Relaxed crystal structures

K2MnCr2Se6 (C2/m), relaxed in r2SCAN:
{"group": "C2/m", "cell": {"a": 6.442, "b": 11.148, "c": 7.949, "beta": 105.85}, "sites": [["K", "4g", 0, 0.1676, 0], ["Mn", "2c", 0, 0, 0.5], ["Cr", "4h", 0, 0.3325, 0.5], ["Se", "4i", 0.271, 0, 0.3221], ["Se", "8j", 0.2254, 0.1637, 0.6776]]}

K6CoS4 (P63mc), relaxed in r2SCAN:
{"group": "P6_3mc", "cell": {"a": 9.765, "c": 7.623}, "sites": [["K", "6c", 0.1471, 0.8529, 0], ["K", "6c", 0.4717, 0.5283, 0.3214], ["Co", "2b", "1/3", "2/3", 0.7065], ["S", "2b", "1/3", "2/3", 0.0181], ["S", "6c", 0.1994, 0.8006, 0.6092]]}

Cs2Gd4Cu4S9 (C2/m), relaxed in r2SCAN:
{"group": "C2/m", "cell": {"a": 14.094, "b": 3.998, "c": 16.351, "beta": 108.05}, "sites": [["Cs", "4i", 0.0286, 0, 0.7676], ["Gd", "4i", 0.2293, 0, 0.6016], ["Gd", "4i", 0.3467, 0, 0.9466], ["Cu", "4i", 0.2397, 0, 0.218], ["Cu", "4i", 0.4304, 0, 0.5378], ["S", "2a", 0, 0, 0], ["S", "4i", 0.1415, 0, 0.4276], ["S", "4i", 0.2925, 0, 0.0965], ["S", "4i", 0.3334, 0, 0.7751], ["S", "4i", 0.3966, 0, 0.3832]]}

RbLuMgS3 (Cmcm), relaxed in r2SCAN:
{"group": "Cmcm", "cell": {"a": 4.023, "b": 14.81, "c": 10.566}, "sites": [["Rb", "4c", 0, 0.2624, 0.25], ["Lu", "4a", 0, 0, 0], ["Mg", "4c", 0, 0.5398, 0.25], ["S", "4c", 0, 0.9465, 0.25], ["S", "8f", 0, 0.3831, 0.5524]]}
